Relaxed point defects in TiFe (Pm-3m)

Each is one defect in a periodic cell, named by the atoms that it adds and removes. Nearby atoms may have rearranged, and its site needn't be the most stable one. Unless it was free, the lattice is the bulk crystal's, which may come from another functional.

Na in place of one Ti atom (Fe32NaTi31), relaxed in r2SCAN:
64
Lattice="5.8757 -5.8757 -5.8757 5.8757 5.8757 -5.8757 5.8757 5.8757 5.8757" pbc="T T T"
Ti 8.821 0.002 -8.815
Fe 7.344 -1.459 -7.339
Fe 7.344 1.463 -7.339
Fe 10.291 1.467 -7.335
Ti 5.88 -2.977 -5.874
Ti 5.88 0.002 -5.874
Ti 8.817 0.002 -5.874
Ti 8.814 2.943 -5.874
Ti 11.755 2.94 -5.874
Ti 5.88 2.982 -5.874
Fe 4.356 -4.349 -4.35
Fe 4.415 -1.459 -4.41
Fe 7.344 -1.459 -4.41
Fe 4.415 1.463 -4.41
Fe 7.344 1.463 -4.41
Fe 10.291 1.467 -4.413
Fe 4.356 4.354 -4.35
Fe 7.404 4.354 -4.35
Fe 10.295 4.413 -4.41
Fe 13.216 4.413 -4.41
Ti 5.88 5.878 -2.978
Ti 2.942 -2.936 -2.936
Ti 5.879 -2.939 -2.94
Ti 2.939 0.002 -2.933
Ti 5.88 0.002 -2.936
Ti 8.821 0.002 -2.933
Ti 2.941 2.94 -2.936
Ti 5.879 2.943 -2.94
Ti 8.817 2.94 -2.937
Ti 11.755 2.937 -2.933
Ti 8.814 5.878 -2.94
Ti 11.755 5.878 -2.936
Fe 1.528 -1.522 -1.523
Fe 4.419 -1.463 -1.463
Fe 7.34 -1.463 -1.463
Fe 1.528 1.526 -1.523
Fe 4.419 1.467 -1.463
Fe 7.34 1.467 -1.463
Fe 10.231 1.526 -1.523
Fe 4.415 4.413 -1.459
Fe 7.344 4.413 -1.459
Fe 10.291 4.417 -1.463
Fe 7.344 7.343 -1.459
Fe 10.291 7.339 -1.463
Na 0.004 0.002 0.001
Ti 2.901 0.002 0.001
Ti 5.88 0.002 0.001
Ti 8.859 0.002 0.001
Ti 2.939 2.937 0.001
Ti 5.88 2.94 0.001
Ti 8.821 2.937 0.001
Ti 5.88 5.878 0.002
Ti 8.817 5.878 0.001
Ti 8.821 8.819 0.001
Fe 1.528 1.526 1.525
Fe 4.419 1.467 1.466
Fe 7.34 1.467 1.466
Fe 4.415 4.413 1.462
Fe 7.344 4.413 1.462
Fe 7.344 7.343 1.462
Ti 2.941 2.94 2.939
Ti 5.879 2.943 2.942
Ti 5.88 5.878 2.981
Fe 4.356 4.354 4.353
